Relaxed crystal structures

LaNi5Si2P (Cmcm), relaxed in r2SCAN:
{"group": "Cmcm", "cell": {"a": 3.641, "b": 11.698, "c": 11.601}, "sites": [["La", "4c", 0, 0.1663, 0.25], ["Ni", "4a", 0, 0, 0], ["Ni", "8f", 0, 0.8044, 0.0705], ["Ni", "8f", 0, 0.4519, 0.1467], ["Si", "8f", 0, 0.618, 0.035], ["P", "4c", 0, 0.8882, 0.25]]}

LaNi5Si3 (Cmcm), relaxed in r2SCAN:
{"group": "Cmcm", "cell": {"a": 3.697, "b": 11.687, "c": 11.613}, "sites": [["La", "4c", 0, 0.1639, 0.25], ["Ni", "4a", 0, 0, 0], ["Ni", "8f", 0, 0.804, 0.0659], ["Ni", "8f", 0, 0.4496, 0.1455], ["Si", "8f", 0, 0.6166, 0.0354], ["Si", "4c", 0, 0.8898, 0.25]]}

La2Ni2Zn15 (R-3m), relaxed in r2SCAN:
{"group": "R-3m", "cell": {"a": 8.931, "c": 13.061}, "sites": [["La", "6c", 0, 0, 0.3364], ["Ni", "6c", 0, 0, 0.1017], ["Zn", "9d", 0.5, 0, 0.5], ["Zn", "18f", 0.2773, 0, 0], ["Zn", "18h", 0.5015, 0.4985, 0.155]]}

LaNi3Si2 (P6/mmm), relaxed in r2SCAN:
{"group": "P6/mmm", "cell": {"a": 5.407, "c": 3.511}, "sites": [["La", "1a", 0, 0, 0], ["Ni", "3g", 0.5, 0, 0.5], ["Si", "2c", "1/3", "2/3", 0]]}

LaNi6Si2 (Cmcm), relaxed in r2SCAN:
{"group": "Cmcm", "cell": {"a": 3.768, "b": 11.51, "c": 11.586}, "sites": [["La", "4c", 0, 0.1754, 0.25], ["Ni", "4a", 0, 0, 0], ["Ni", "8f", 0, 0.8057, 0.0622], ["Ni", "8f", 0, 0.4522, 0.1437], ["Si", "8f", 0, 0.6172, 0.0351], ["Ni", "4c", 0, 0.8965, 0.25]]}

LaNi5Sn (P63/mmc), relaxed in r2SCAN:
{"group": "P6_3/mmc", "cell": {"a": 4.919, "c": 19.723}, "sites": [["La", "2c", "1/3", "2/3", 0.25], ["La", "2a", 0, 0, 0], ["Ni", "2b", 0, 0, 0.25], ["Ni", "2d", "1/3", "2/3", 0.75], ["Ni", "4f", "1/3", "2/3", 0.5451], ["Ni", "12k", 0.8335, 0.667, 0.1472], ["Sn", "4f", "1/3", "2/3", 0.0874]]}
